Relaxed surfaces of CaFeH3 (Pm-3m)

Miller indices refer to the conventional cell with roughly a = 3.6 Å. A slab's termination, or an adsorbate's site, needn't be the most stable one. Unless it was free, the lattice is the bulk crystal's, which may come from another functional.

A (221) slab (18 Ca, 18 Fe and 54 H atoms, net moment 22.2 μB), relaxed in r2SCAN with the first 36 atoms held:
90
Lattice="7.8172 0 0 -3.1269 9.3806 0 0 0 25.5079" pbc="T T F"
H 7.035 1.042 11.006
Fe 2.345 3.387 11.006
H 6.254 3.387 11.006
H 5.472 5.733 11.006
Fe 0.782 8.078 11.006
H 4.69 8.078 11.006
Ca 4.69 1.563 11.589
H 3.909 3.909 11.589
Ca 3.127 6.254 11.589
H 2.345 8.599 11.589
H 2.345 2.085 12.171
H 1.563 4.43 12.171
Fe 5.472 4.43 12.171
H 0.782 6.775 12.171
H 0 9.12 12.171
Fe 3.909 9.12 12.171
H 0.782 0.261 12.754
Ca 0 2.606 12.754
H -0.782 4.951 12.754
Ca -1.563 7.296 12.754
Fe 2.345 0.782 13.337
H 6.254 0.782 13.337
H 5.472 3.127 13.337
Fe 0.782 5.472 13.337
H 4.69 5.472 13.337
H 3.909 7.817 13.337
H 3.909 1.303 13.919
Ca 3.127 3.648 13.919
H 2.345 5.993 13.919
Ca 1.563 8.338 13.919
H 1.563 1.824 14.502
Fe 5.472 1.824 14.502
H 0.782 4.169 14.502
H 0 6.514 14.502
Fe 3.909 6.514 14.502
H -0.782 8.859 14.502
H 2.867 0.265 7.119
H 3.725 2.66 7.593
H 3.083 5.13 7.682
Fe 1.382 0.483 7.854
Ca 1.543 3.362 8.067
H 0.954 5.58 8.167
Ca -0.064 7.579 8.15
Fe 3.493 1.24 8.465
H 0.022 1.326 8.679
H -0.758 3.552 8.801
Fe 2.368 5.989 8.809
H -1.652 6.058 8.818
H -2.322 8.328 8.758
Ca 4.731 4.156 9.077
Ca 3.169 8.904 9.225
H 5.578 1.833 9.311
H 3.896 6.569 9.304
H 0.734 9.341 9.739
Fe -0.762 2.335 9.859
H 3.085 2.356 9.898
H 2.355 4.684 9.923
Fe 5.454 7.045 9.875
H 1.577 7.067 9.851
H 0.762 2.868 10.449
Ca -0.03 5.188 10.438
H -0.824 7.53 10.457
Ca 1.552 0.521 10.553
Ca -1.549 4.693 14.947
Ca 0.037 0.009 15.037
H -2.329 7.054 15.043
H -0.738 2.345 15.064
H 5.473 0.476 15.6
H 3.105 7.584 15.599
H 4.694 2.78 15.725
Fe 0.802 2.888 15.694
H 3.878 5.295 15.723
Fe -0.793 7.536 15.65
H 0.801 8.068 16.193
Ca 3.071 0.956 16.318
H 2.36 3.407 16.322
Ca 1.476 5.759 16.343
H 0.812 1.643 16.723
H -1.525 8.528 16.705
Fe 2.347 8.594 16.708
H -0.863 6.232 16.803
H -0.074 3.886 16.875
Fe 4.203 3.999 16.903
H 3.771 9.067 17.232
Ca 6.414 1.861 17.369
Ca 4.661 7.022 17.371
Fe -1.547 4.709 17.647
H 4.779 0.198 17.773
H 2.377 7.4 17.782
H 4.728 4.758 18.354

A (221) slab (9 Ca, 9 Fe and 27 H atoms, net moment 11.4 μB), relaxed in r2SCAN with the first 20 atoms held:
45
Lattice="4.944 0 0 2.472 7.416 0 0 0 24.9252" pbc="T T F"
Fe 2.472 0 10.423
H 1.236 3.708 10.423
H 3.708 3.708 10.423
H 2.472 1.648 11.006
Ca 4.944 1.648 11.006
Fe 2.472 3.296 11.589
H 3.708 7.004 11.589
H 6.18 7.004 11.589
H 2.472 4.944 12.171
Ca 4.944 4.944 12.171
H 1.236 2.884 12.754
H 3.708 2.884 12.754
Fe 2.472 6.592 12.754
Ca 2.472 0.824 13.337
H 4.944 0.824 13.337
Fe 4.944 2.472 13.919
H 3.708 6.18 13.919
H 6.18 6.18 13.919
Ca 2.472 4.12 14.502
H 4.944 4.12 14.502
H 2.472 6.824 7.243
Ca 4.944 6.456 7.548
Fe 4.944 0.797 8.131
H 3.802 4.527 8.238
H 6.086 4.527 8.238
Ca 2.472 2.582 8.614
H 4.944 2.487 8.674
H 1.279 0.398 9.286
H 3.665 0.398 9.286
Fe 4.944 4.116 9.293
Ca 2.472 5.744 9.849
H 4.944 5.723 9.882
H 1.241 2.064 15.043
H 3.703 2.064 15.043
Fe 4.944 5.757 15.078
H 2.472 0.034 15.604
Ca 4.944 0.017 15.802
Fe 2.472 1.675 16.132
H 3.781 5.357 16.234
H 6.107 5.357 16.234
H 2.472 3.214 16.73
Ca 4.944 3.178 16.911
H 1.374 1.301 17.205
H 3.57 1.301 17.205
Fe 2.472 4.893 17.352

A (110) slab (5 Ca, 5 Fe and 15 H atoms, net moment 5.2 μB), relaxed in r2SCAN with the first 10 atoms held:
25
Lattice="3.496 0 0 0 4.944 0 0 0 26.1441" pbc="T T F"
Ca 0 0 11.218
H 0 2.472 11.218
Fe 1.748 2.472 11.218
H 1.748 1.236 12.454
H 1.748 3.708 12.454
H 0 0 13.69
Fe 1.748 0 13.69
Ca 0 2.472 13.69
H 1.748 1.236 14.926
H 1.748 3.708 14.926
H 1.748 1.092 7.737
H 1.748 3.852 7.737
Ca 0 2.472 8.51
H 0 0 8.854
Fe 1.748 0 8.878
H 1.748 1.245 10.024
H 1.748 3.699 10.024
Ca 0 0 16.11
H 0 2.472 16.163
Fe 1.748 2.472 16.175
H 1.748 1.297 17.407
H 1.748 3.647 17.407
Fe 1.748 0 18.579
Ca 0 2.472 18.701
H 0 0 18.784

A (111) slab (12 Ca, 12 Fe and 36 H atoms, net moment 16.5 μB), relaxed in r2SCAN:
60
Lattice="4.944 0 0 0 8.5633 0 0 0 27.1303" pbc="T T F"
Fe 0 0.024 7.565
H 1.301 0.752 8.545
H 3.643 0.752 8.545
Ca 0 2.929 8.524
Ca 2.472 7.055 8.489
H 2.472 2.748 8.619
H 1.131 5.056 8.632
H 3.813 5.056 8.632
H 0 7.088 8.577
Fe 2.472 1.423 9.531
Fe 0 5.718 9.554
H 2.472 0.019 10.5
H 1.255 2.122 10.512
H 3.689 2.122 10.512
H 0 4.325 10.529
Ca 2.472 4.277 10.507
H 1.206 6.411 10.522
H 3.738 6.411 10.522
Ca 0 0.003 10.57
Fe 0 2.856 11.526
Fe 2.472 7.135 11.528
H 0 1.413 12.565
Ca 2.472 1.429 12.569
H 1.25 3.576 12.552
H 3.694 3.576 12.552
Ca 0 5.707 12.574
H 2.472 5.69 12.557
H 1.223 7.859 12.568
H 3.721 7.859 12.568
Fe 0 0.002 13.574
Fe 2.472 4.28 13.556
H 1.222 0.706 14.579
H 3.722 0.706 14.579
Ca 0 2.853 14.562
H 2.472 2.869 14.565
H 1.249 4.986 14.562
H 3.695 4.986 14.562
Ca 2.472 7.137 14.556
H 0 7.155 14.574
Fe 2.472 1.426 15.604
Fe 0 5.71 15.602
Ca 0 0.005 16.623
H 1.217 2.159 16.619
H 3.727 2.159 16.619
H 0 4.262 16.63
Ca 2.472 4.279 16.56
H 1.266 6.434 16.608
H 3.678 6.434 16.608
H 2.472 8.52 16.602
Fe 0 2.859 17.599
Fe 2.472 7.127 17.577
H 0 1.534 18.511
H 1.341 7.789 18.499
H 3.603 7.789 18.499
Ca 2.472 1.352 18.606
H 1.171 3.53 18.585
H 3.773 3.53 18.585
Ca 0 5.79 18.641
H 2.472 5.757 18.553
Fe 2.472 4.258 19.565

A (100) slab (3 Ca, 3 Fe and 9 H atoms, net moment 5.2 μB), relaxed in r2SCAN with the first 5 atoms held:
15
Lattice="3.496 0 0 0 3.496 0 0 0 23.7599" pbc="T T F"
Ca 0 0 11.006
H 1.748 1.748 11.006
H 1.748 0 12.754
H 0 1.748 12.754
Fe 1.748 1.748 12.754
H 1.748 1.748 7.455
Ca 0 0 7.6
H 1.748 0 9.234
H 0 1.748 9.234
Fe 1.748 1.748 9.176
H 1.748 1.748 14.424
Ca 0 0 14.565
Fe 1.748 1.748 16.209
H 1.748 0 16.272
H 0 1.748 16.272
